Relaxed structures from a DFT study of the aqueous cleavage of the Si-Si bond of SiH(OH)-Si on an edge of a ten-atom cage cut from silicon and capped with H, as on a (100) face (a cluster model of silicon) by F⁻; 3 further explicit waters

They can include metastable forms and fragments. Learned potentials proposed many of the starting structures.

The reactants' complex (1 F, 22 H, 4 O and 10 Si atoms, charge -1, singlet), relaxed in B3LYP-D4 in a continuum of water:
37
pbc="F F F"
O 1.662 -1.335 2.397
Si 0.042 -1.111 2.176
Si -0.539 1.105 1.618
Si -2.882 1.282 1.672
Si -3.841 -0.167 0.095
Si -3.064 0.373 -2.053
Si -0.723 0.207 -2.111
Si 0.147 1.718 -0.541
Si -0.103 -1.996 -1.59
Si -0.869 -2.558 0.555
Si -3.21 -2.372 0.589
F 3.294 -0.57 0.659
O 4.636 2.432 -1.13
O 3.797 1.837 1.51
O 3.745 -0.147 -1.859
H 2.308 -1.044 1.67
H -0.598 -1.43 3.484
H 0.044 2.054 2.613
H -3.392 0.944 3.031
H -3.29 2.684 1.373
H -5.328 -0.045 0.138
H -3.479 1.758 -2.409
H -3.669 -0.554 -3.051
H -0.233 0.559 -3.476
H 1.627 1.78 -0.641
H -0.382 3.078 -0.846
H 1.377 -2.141 -1.665
H -0.697 -2.921 -2.597
H -0.486 -3.969 0.862
H -3.73 -2.757 1.932
H -3.81 -3.299 -0.411
H 4.345 1.57 -1.504
H 4.37 2.358 -0.188
H 3.579 0.908 1.217
H 2.941 2.244 1.708
H 3.52 -0.358 -0.91
H 2.893 -0.118 -2.318

The products' complex (1 F, 22 H, 4 O and 10 Si atoms, charge -1, singlet), relaxed in B3LYP-D4 in a continuum of water:
37
pbc="F F F"
O -1.907 -2.279 -0.682
Si -0.787 -1.411 -1.393
Si 1.337 -1.67 -0.395
Si 3.056 -0.56 -1.542
Si 2.764 1.768 -1.499
Si 2.743 2.513 0.725
Si 1.004 1.453 1.889
Si 1.294 -0.875 1.813
Si -1.082 2.047 0.968
Si -0.903 3.115 -1.12
Si 0.762 2.354 -2.595
F -0.583 -1.867 -2.969
O -3.23 -2.71 2.817
O -4.01 -1.251 0.532
O -1.317 -4.003 1.218
H -3.21 -1.598 0.03
H -1.141 0.032 -1.525
H 1.67 -3.126 -0.356
H 3.11 -1.017 -2.96
H 4.369 -0.889 -0.916
H 3.9 2.41 -2.223
H 4.048 2.203 1.372
H 2.554 3.99 0.766
H 1.026 1.893 3.315
H 2.577 -1.216 2.493
H 0.194 -1.524 2.578
H -1.755 3.002 1.895
H -1.948 0.843 0.874
H -0.568 4.539 -0.826
H 1.052 3.469 -3.541
H 0.276 1.205 -3.406
H -1.519 -3.381 0.453
H -2.541 -3.24 2.356
H -3.582 -2.141 2.096
H -3.834 -0.305 0.651
H -2.228 3.105 -1.804
H -1.591 -4.879 0.912

An intermediate (1 F, 22 H, 4 O and 10 Si atoms, charge -1, singlet), relaxed in B3LYP-D4 in a continuum of water:
37
pbc="F F F"
O 0.14 1.026 2.735
Si 0.543 -0.46 1.992
Si 1.578 -0.597 -0.132
Si 1.28 -2.758 -1.014
Si -0.967 -3.182 -1.533
Si -1.637 -1.661 -3.189
Si -1.423 0.526 -2.368
Si 0.821 0.883 -1.794
Si -2.704 0.755 -0.419
Si -1.809 -0.66 1.227
Si -2.247 -2.816 0.396
F 2.182 -0.326 2.748
O 2.419 3.692 0.787
O 3.74 1.928 2.508
O -0.236 3.361 1.376
H 0.852 1.365 3.303
H 0.365 -1.745 2.739
H 3.06 -0.395 -0.062
H 1.764 -3.779 -0.039
H 2.109 -2.915 -2.245
H -1.117 -4.577 -2.045
H -0.806 -1.832 -4.415
H -3.053 -1.922 -3.578
H -1.834 1.498 -3.426
H 1.005 2.301 -1.376
H 1.671 0.686 -3.006
H -4.137 0.479 -0.736
H -2.644 2.189 0
H -2.752 -0.529 2.394
H -3.686 -3.049 0.07
H -1.875 -3.857 1.401
H 2.557 3.412 -0.13
H 1.445 3.591 0.934
H 3.255 2.521 1.891
H 3.194 1.118 2.564
H -0.207 2.476 1.814
H -0.844 3.255 0.628

An intermediate (1 F, 22 H, 4 O and 10 Si atoms, charge -1, singlet), relaxed in B3LYP-D4 in a continuum of water:
37
pbc="F F F"
O -2.108 0.009 -1.006
Si -2.827 0.351 0.431
Si -1.387 0.301 2.278
Si -0.242 2.332 2.613
Si 2.015 2.377 1.968
Si 3.035 0.384 2.662
Si 2.109 -1.388 1.437
Si -0.094 -1.665 2.196
Si 2.212 -0.933 -0.865
Si 0.905 0.941 -1.423
Si 2.193 2.595 -0.362
F -3.483 1.847 0.323
O -3.296 0.09 -3.595
O -1.329 -2.603 -1.796
O -2.094 -2.332 -4.427
H -1.159 0.394 -1.144
H -3.984 -0.567 0.549
H -2.321 0.153 3.437
H -0.33 2.617 4.075
H -1 3.414 1.921
H 2.639 3.527 2.692
H 4.504 0.463 2.412
H 2.851 0.167 4.127
H 2.833 -2.651 1.783
H -0.823 -2.664 1.364
H -0.049 -2.211 3.584
H 3.671 -0.927 -1.211
H 1.683 -2.174 -1.527
H 1.387 1.14 -2.85
H 3.66 2.639 -0.67
H 1.699 3.973 -0.679
H -2.908 -0.729 -3.974
H -2.928 0.12 -2.689
H -0.364 -2.604 -1.686
H -1.614 -1.726 -1.462
H -1.747 -2.493 -3.515
H -1.308 -2.165 -4.968
